Relaxed structures from a DFT study of gaseous ZrClBr2; name: dibromochlorozirconium

They can include metastable forms and fragments. An ion may have rearranged or come apart. Learned potentials proposed many of the starting structures.

The neutral form of ZrClBr2 (2 Br, 1 Cl and 1 Zr atoms, doublet), relaxed in ωB97X-D3(BJ):
4
pbc="F F F"
Zr 0.007 -0.033 0.004
Cl 0.538 -2.294 0.119
Br -2.241 0.666 -0.751
Br 1.695 1.661 0.628

The cation of ZrClBr2 (2 Br, 1 Cl and 1 Zr atoms, charge +1, singlet), relaxed in ωB97X-D3(BJ):
4
pbc="F F F"
Zr -0.172 -0.072 0.531
Cl 0.552 -2.096 -0.134
Br -1.99 0.652 -0.841
Br 1.611 1.517 0.444

The anion of ZrClBr2 (2 Br, 1 Cl and 1 Zr atoms, charge -1, triplet), relaxed in ωB97X-D3(BJ):
4
pbc="F F F"
Zr 0.111 -0.077 -0.079
Cl 1.763 -1.235 -1.418
Br 0.592 1.501 1.935
Br -2.466 -0.189 -0.438
